Relaxed structures from a DFT study of Mn at the coincidence interface of Cu(111) with Ti(0001)

They can include metastable forms and reference structures, such as a clean host or a free molecule. Learned potentials proposed many of the starting structures, and made any amorphous part.

A slab (Cu83MnTi36, net moment 14.4 μB), relaxed in r2SCAN with the first 21 atoms held:
120
Lattice="7.5846 4.379 0 -7.5846 4.379 0 0 0 34.55" pbc="T T F"
Ti -0.796 1.485 13.37
Ti -3.325 2.944 13.371
Ti 1.732 2.944 13.371
Ti -5.853 4.404 13.387
Ti -0.796 4.404 13.387
Ti 4.26 4.404 13.387
Ti -3.324 5.863 13.37
Ti 1.732 5.863 13.37
Ti -0.796 7.323 13.371
Cu -2.06 2.221 15.617
Cu 0.474 2.211 15.617
Cu 2.997 2.221 15.617
Cu -3.33 4.401 15.617
Cu 1.726 4.401 15.617
Cu 6.783 4.401 15.617
Cu -2.054 6.59 15.617
Cu 0.468 6.6 15.617
Cu 3.002 6.59 15.617
Cu -5.853 4.404 15.825
Cu -0.796 4.404 15.825
Cu 4.26 4.404 15.825
Ti -2.481 1.479 6.496
Ti -5.009 2.933 6.492
Ti 0.047 2.933 6.492
Ti -7.542 4.396 6.497
Ti -2.487 4.396 6.497
Ti 2.57 4.395 6.497
Ti -5.009 5.858 6.495
Ti 0.047 5.858 6.496
Ti -2.481 7.312 6.492
Ti -0.797 1.479 8.696
Ti -3.328 2.936 8.697
Ti 1.728 2.936 8.697
Ti -5.852 4.394 8.691
Ti -0.795 4.394 8.691
Ti 4.261 4.395 8.691
Ti -3.325 5.859 8.696
Ti 1.731 5.858 8.697
Ti -0.799 7.315 8.696
Ti -2.491 1.466 11.146
Ti -5.018 2.957 11.146
Ti 0.038 2.957 11.145
Ti 5.094 2.957 11.146
Ti -7.52 4.4 11.146
Ti -2.464 4.4 11.146
Ti 2.593 4.399 11.146
Ti -5.02 5.845 11.146
Ti 0.037 5.845 11.146
Cu -0.791 1.486 17.743
Cu -3.32 5.865 17.743
Cu 1.737 5.866 17.743
Cu 1.737 1.506 17.784
Cu -4.568 3.666 17.784
Cu -2.072 3.666 17.786
Cu 0.489 3.667 17.784
Cu 2.984 3.667 17.786
Cu 5.545 3.666 17.784
Cu -0.792 5.884 17.784
Cu 4.265 5.885 17.784
Cu 0.456 8.046 17.786
Cu 0.472 0.758 19.836
Cu -0.79 2.943 19.835
Cu 4.265 2.943 19.834
Cu -4.582 5.137 19.836
Cu -2.058 5.136 19.835
Cu 0.475 5.138 19.834
Cu 2.999 5.138 19.835
Cu 5.532 5.136 19.834
Cu 1.738 7.323 19.836
Cu -3.319 2.947 19.853
Cu 1.737 2.947 19.853
Cu -0.791 7.325 19.852
Cu -2.053 2.215 21.904
Cu 0.473 2.215 21.907
Cu 3.002 2.215 21.907
Cu -5.847 4.406 21.907
Cu -3.32 4.407 21.907
Cu -0.791 4.406 21.899
Cu 1.738 4.408 21.904
Cu 4.266 4.405 21.899
Cu 6.795 4.407 21.907
Cu -2.056 6.594 21.903
Cu 0.475 6.596 21.907
Cu 3 6.596 21.907
Cu -0.788 1.487 23.971
Cu 1.739 1.486 23.976
Cu -4.583 3.677 23.976
Cu -2.054 3.677 23.966
Cu 0.475 3.675 23.966
Cu 3.003 3.675 23.966
Cu 5.533 3.678 23.966
Cu -3.317 5.866 23.972
Cu -0.788 5.867 23.966
Cu 1.74 5.866 23.971
Cu 4.266 5.867 23.966
Cu 0.476 8.056 23.976
Cu 0.483 0.757 26.047
Cu -0.791 2.95 26.023
Cu 1.742 2.944 26.028
Cu -3.318 2.951 26.028
Cu 4.276 2.95 26.024
Cu -4.581 5.136 26.047
Cu -2.045 5.142 26.024
Cu 0.48 5.133 26.023
Cu 3.005 5.133 26.023
Cu 5.531 5.142 26.023
Cu -0.782 7.33 26.029
Cu 1.742 7.332 26.047
Cu -2.048 2.218 28.075
Cu 0.463 2.249 28.074
Cu 3.024 2.25 28.073
Cu -3.278 4.408 28.073
Cu -0.785 4.408 28.072
Cu 1.743 4.41 28.075
Cu 4.271 4.409 28.072
Cu 6.764 4.406 28.073
Cu -2.051 6.597 28.076
Cu 0.459 6.569 28.073
Cu 3.025 6.569 28.074
Mn -5.842 4.408 28.316

A slab (Cu84MnTi36, net moment 13.1 μB), relaxed in r2SCAN with the first 21 atoms held:
121
Lattice="7.5846 4.379 0 -7.5846 4.379 0 0 0 34.55" pbc="T T F"
Ti -0.796 1.485 13.37
Ti -3.325 2.944 13.371
Ti 1.732 2.944 13.371
Ti -5.853 4.404 13.387
Ti -0.796 4.404 13.387
Ti 4.26 4.404 13.387
Ti -3.324 5.863 13.37
Ti 1.732 5.863 13.37
Ti -0.796 7.323 13.371
Cu -2.06 2.221 15.617
Cu 0.474 2.211 15.617
Cu 2.997 2.221 15.617
Cu -3.33 4.401 15.617
Cu 1.726 4.401 15.617
Cu 6.783 4.401 15.617
Cu -2.054 6.59 15.617
Cu 0.468 6.6 15.617
Cu 3.002 6.59 15.617
Cu -5.853 4.404 15.825
Cu -0.796 4.404 15.825
Cu 4.26 4.404 15.825
Mn 0.044 2.941 4.549
Ti 0.03 0.092 6.399
Ti -2.422 1.511 6.401
Ti 2.522 1.53 6.399
Ti -2.427 4.383 6.397
Ti 2.519 4.364 6.4
Ti 0.034 5.803 6.396
Ti -5.012 2.943 6.617
Ti -2.483 7.321 6.564
Ti 0.044 2.944 6.914
Ti -3.218 2.946 8.697
Ti -5.909 4.498 8.694
Ti 4.21 4.488 8.664
Ti -3.375 5.783 8.668
Ti 1.674 5.77 8.697
Ti -0.703 7.325 8.667
Ti -0.876 1.351 8.812
Ti 1.885 2.945 8.811
Ti -0.878 4.542 8.803
Ti -5.018 2.958 11.121
Ti 0.037 2.961 11.097
Ti 5.095 2.958 11.102
Ti -2.503 1.467 11.157
Ti -7.513 4.39 11.157
Ti -2.471 4.402 11.157
Ti 2.599 4.411 11.157
Ti -5.013 5.835 11.157
Ti 0.041 5.854 11.157
Cu -0.792 1.487 17.744
Cu -3.32 5.865 17.744
Cu 1.736 5.865 17.744
Cu 1.736 1.506 17.785
Cu -4.568 3.666 17.784
Cu -2.073 3.667 17.786
Cu 0.488 3.666 17.785
Cu 2.984 3.667 17.787
Cu 5.544 3.666 17.785
Cu -0.792 5.885 17.785
Cu 4.264 5.885 17.785
Cu 0.455 8.046 17.786
Cu 0.47 0.758 19.836
Cu -0.792 2.943 19.836
Cu 4.265 2.943 19.836
Cu -4.582 5.137 19.836
Cu -2.058 5.137 19.836
Cu 0.474 5.137 19.836
Cu 2.998 5.137 19.836
Cu 5.531 5.137 19.836
Cu 1.737 7.322 19.836
Cu -3.32 2.947 19.854
Cu 1.736 2.947 19.854
Cu -0.792 7.326 19.854
Cu -2.055 2.215 21.907
Cu 0.47 2.216 21.907
Cu 3.001 2.215 21.907
Cu -5.849 4.406 21.902
Cu -3.321 4.407 21.907
Cu -0.792 4.406 21.903
Cu 1.736 4.407 21.907
Cu 4.264 4.405 21.903
Cu 6.792 4.407 21.907
Cu -2.058 6.594 21.907
Cu 0.473 6.594 21.907
Cu 2.999 6.595 21.907
Cu -0.789 1.488 23.973
Cu 1.739 1.488 23.971
Cu -4.582 3.678 23.971
Cu -2.054 3.677 23.971
Cu 0.474 3.678 23.971
Cu 3.003 3.678 23.971
Cu 5.531 3.678 23.971
Cu -3.317 5.867 23.973
Cu -0.79 5.867 23.971
Cu 1.739 5.867 23.973
Cu 4.267 5.867 23.971
Cu 0.475 8.056 23.971
Cu 0.478 0.76 26.031
Cu -3.315 2.949 26.031
Cu -0.787 2.949 26.031
Cu 1.741 2.949 26.031
Cu 4.27 2.949 26.031
Cu -4.579 5.139 26.031
Cu -2.051 5.139 26.031
Cu 0.477 5.139 26.031
Cu 3.006 5.139 26.031
Cu 5.534 5.139 26.031
Cu -0.787 7.328 26.031
Cu 1.742 7.328 26.031
Cu -2.051 2.219 28.073
Cu 0.477 2.219 28.073
Cu 3.005 2.219 28.073
Cu -5.843 4.409 28.073
Cu -3.315 4.409 28.073
Cu -0.787 4.409 28.072
Cu 1.741 4.409 28.073
Cu 4.27 4.409 28.073
Cu 6.798 4.409 28.073
Cu -2.051 6.598 28.073
Cu 0.477 6.598 28.073
Cu 3.005 6.598 28.073

A slab (Cu84MnTi36, net moment 13.1 μB), relaxed in r2SCAN with the first 21 atoms held:
121
Lattice="7.5846 4.379 0 -7.5846 4.379 0 0 0 34.55" pbc="T T F"
Ti -0.796 1.485 13.37
Ti -3.325 2.944 13.371
Ti 1.732 2.944 13.371
Ti -5.853 4.404 13.387
Ti -0.796 4.404 13.387
Ti 4.26 4.404 13.387
Ti -3.324 5.863 13.37
Ti 1.732 5.863 13.37
Ti -0.796 7.323 13.371
Cu -2.06 2.221 15.617
Cu 0.474 2.211 15.617
Cu 2.997 2.221 15.617
Cu -3.33 4.401 15.617
Cu 1.726 4.401 15.617
Cu 6.783 4.401 15.617
Cu -2.054 6.59 15.617
Cu 0.468 6.6 15.617
Cu 3.002 6.59 15.617
Cu -5.853 4.404 15.825
Cu -0.796 4.404 15.825
Cu 4.26 4.404 15.825
Mn 2.582 4.408 4.549
Ti 2.574 1.554 6.401
Ti 0.118 2.967 6.399
Ti 5.063 2.984 6.397
Ti 0.118 5.845 6.398
Ti 5.062 5.825 6.397
Ti 2.573 7.258 6.4
Ti -7.534 4.407 6.563
Ti -2.477 4.406 6.618
Ti 2.58 4.406 6.913
Ti -0.836 1.57 8.668
Ti -3.371 2.851 8.697
Ti -5.749 4.405 8.662
Ti -0.681 4.406 8.693
Ti -3.371 5.961 8.698
Ti -0.836 7.243 8.668
Ti 1.662 2.811 8.812
Ti 4.424 4.405 8.802
Ti 1.662 6 8.811
Ti -7.518 4.403 11.103
Ti -2.461 4.403 11.121
Ti 2.598 4.403 11.099
Ti -2.484 1.475 11.157
Ti -5.011 2.971 11.156
Ti 0.026 2.961 11.156
Ti 5.1 2.954 11.156
Ti -5.011 5.837 11.157
Ti 0.026 5.847 11.156
Cu -0.792 1.486 17.744
Cu -3.321 5.865 17.744
Cu 1.736 5.865 17.744
Cu 1.736 1.505 17.785
Cu -4.569 3.666 17.784
Cu -2.073 3.666 17.786
Cu 0.488 3.666 17.785
Cu 2.983 3.666 17.786
Cu 5.544 3.666 17.784
Cu -0.792 5.884 17.785
Cu 4.264 5.884 17.785
Cu 0.455 8.045 17.786
Cu 0.47 0.758 19.836
Cu -0.792 2.943 19.836
Cu 4.264 2.943 19.835
Cu -4.583 5.137 19.836
Cu -2.058 5.137 19.836
Cu 0.474 5.137 19.836
Cu 2.998 5.137 19.836
Cu 5.53 5.137 19.836
Cu 1.736 7.322 19.836
Cu -3.321 2.946 19.853
Cu 1.736 2.946 19.854
Cu -0.793 7.325 19.854
Cu -2.056 2.215 21.907
Cu 0.47 2.215 21.907
Cu 3.001 2.215 21.907
Cu -5.849 4.405 21.902
Cu -3.321 4.407 21.907
Cu -0.793 4.405 21.902
Cu 1.735 4.407 21.907
Cu 4.263 4.405 21.902
Cu 6.791 4.407 21.907
Cu -2.058 6.594 21.907
Cu 0.472 6.594 21.907
Cu 2.998 6.594 21.907
Cu -0.79 1.488 23.973
Cu 1.738 1.487 23.971
Cu -4.583 3.677 23.971
Cu -2.054 3.677 23.971
Cu 0.474 3.677 23.971
Cu 3.002 3.677 23.971
Cu 5.53 3.677 23.971
Cu -3.318 5.867 23.973
Cu -0.79 5.866 23.971
Cu 1.738 5.867 23.973
Cu 4.266 5.866 23.971
Cu 0.474 8.056 23.971
Cu 0.477 0.759 26.031
Cu -3.315 2.949 26.03
Cu -0.787 2.949 26.031
Cu 1.741 2.949 26.03
Cu 4.269 2.949 26.03
Cu -4.579 5.139 26.031
Cu -2.051 5.138 26.031
Cu 0.477 5.138 26.031
Cu 3.005 5.138 26.031
Cu 5.533 5.138 26.031
Cu -0.787 7.328 26.03
Cu 1.741 7.328 26.03
Cu -2.051 2.219 28.073
Cu 0.477 2.219 28.073
Cu 3.005 2.219 28.072
Cu -5.844 4.409 28.072
Cu -3.315 4.409 28.073
Cu -0.787 4.409 28.072
Cu 1.741 4.409 28.073
Cu 4.269 4.409 28.072
Cu 6.797 4.409 28.073
Cu -2.051 6.598 28.073
Cu 0.477 6.598 28.072
Cu 3.005 6.598 28.073

A slab (Cu84MnTi36, net moment 3.2 μB), relaxed in r2SCAN with the first 21 atoms held:
121
Lattice="7.5846 4.379 0 -7.5846 4.379 0 0 0 34.55" pbc="T T F"
Ti -0.796 1.485 13.37
Ti -3.325 2.944 13.371
Ti 1.732 2.944 13.371
Ti -5.853 4.404 13.387
Ti -0.796 4.404 13.387
Ti 4.26 4.404 13.387
Ti -3.324 5.863 13.37
Ti 1.732 5.863 13.37
Ti -0.796 7.323 13.371
Cu -2.06 2.221 15.617
Cu 0.474 2.211 15.617
Cu 2.997 2.221 15.617
Cu -3.33 4.401 15.617
Cu 1.726 4.401 15.617
Cu 6.783 4.401 15.617
Cu -2.054 6.59 15.617
Cu 0.468 6.6 15.617
Cu 3.002 6.59 15.617
Cu -5.853 4.404 15.825
Cu -0.796 4.404 15.825
Cu 4.26 4.404 15.825
Mn 2.574 4.408 4.551
Ti 2.579 1.568 6.406
Ti 0.128 2.98 6.403
Ti 5.048 2.988 6.402
Ti 0.128 5.833 6.404
Ti 5.048 5.825 6.402
Ti 2.579 7.245 6.405
Ti 0.052 0.029 6.54
Ti -2.476 4.407 6.571
Ti 2.581 4.407 6.928
Ti -0.83 1.559 8.659
Ti -3.361 2.87 8.685
Ti -5.763 4.405 8.656
Ti -0.704 4.405 8.681
Ti -3.36 5.941 8.685
Ti -0.83 7.254 8.657
Ti 1.665 2.819 8.812
Ti 4.415 4.405 8.803
Ti 1.664 5.992 8.813
Ti -7.52 4.402 11.104
Ti -2.462 4.402 11.125
Ti 2.598 4.402 11.111
Ti -2.483 1.476 11.157
Ti -5.011 2.971 11.156
Ti 0.026 2.958 11.155
Ti 5.102 2.952 11.156
Ti -5.012 5.836 11.156
Ti 0.024 5.849 11.155
Cu -0.792 1.486 17.744
Cu -3.32 5.865 17.744
Cu 1.736 5.865 17.744
Cu 1.736 1.505 17.785
Cu -4.569 3.666 17.784
Cu -2.073 3.666 17.786
Cu 0.488 3.666 17.785
Cu 2.983 3.666 17.786
Cu 5.544 3.666 17.785
Cu -0.793 5.884 17.785
Cu 4.264 5.884 17.785
Cu 0.455 8.045 17.786
Cu 0.47 0.758 19.836
Cu -0.792 2.943 19.836
Cu 4.264 2.943 19.836
Cu -4.583 5.137 19.836
Cu -2.058 5.137 19.836
Cu 0.474 5.137 19.836
Cu 2.998 5.137 19.836
Cu 5.53 5.137 19.836
Cu 1.736 7.322 19.836
Cu -3.321 2.946 19.853
Cu 1.736 2.946 19.854
Cu -0.793 7.325 19.854
Cu -2.056 2.215 21.907
Cu 0.47 2.215 21.907
Cu 3.001 2.215 21.907
Cu -5.849 4.405 21.902
Cu -3.321 4.407 21.907
Cu -0.793 4.405 21.902
Cu 1.735 4.407 21.907
Cu 4.263 4.405 21.902
Cu 6.792 4.407 21.907
Cu -2.058 6.594 21.907
Cu 0.472 6.594 21.907
Cu 2.998 6.594 21.907
Cu -0.79 1.488 23.973
Cu 1.738 1.487 23.971
Cu -4.583 3.678 23.971
Cu -2.054 3.677 23.971
Cu 0.474 3.678 23.971
Cu 3.002 3.677 23.971
Cu 5.53 3.677 23.971
Cu -3.318 5.867 23.973
Cu -0.79 5.866 23.971
Cu 1.738 5.867 23.973
Cu 4.266 5.867 23.971
Cu 0.474 8.056 23.971
Cu 0.477 0.76 26.031
Cu -3.315 2.949 26.031
Cu -0.787 2.949 26.031
Cu 1.741 2.949 26.031
Cu 4.269 2.949 26.031
Cu -4.579 5.139 26.031
Cu -2.051 5.138 26.031
Cu 0.477 5.139 26.031
Cu 3.005 5.138 26.031
Cu 5.533 5.139 26.031
Cu -0.787 7.328 26.031
Cu 1.741 7.328 26.031
Cu -2.051 2.219 28.073
Cu 0.477 2.219 28.073
Cu 3.005 2.219 28.073
Cu -5.844 4.409 28.073
Cu -3.315 4.409 28.073
Cu -0.787 4.409 28.073
Cu 1.741 4.409 28.073
Cu 4.269 4.409 28.073
Cu 6.797 4.409 28.073
Cu -2.051 6.598 28.073
Cu 0.477 6.598 28.073
Cu 3.005 6.598 28.073
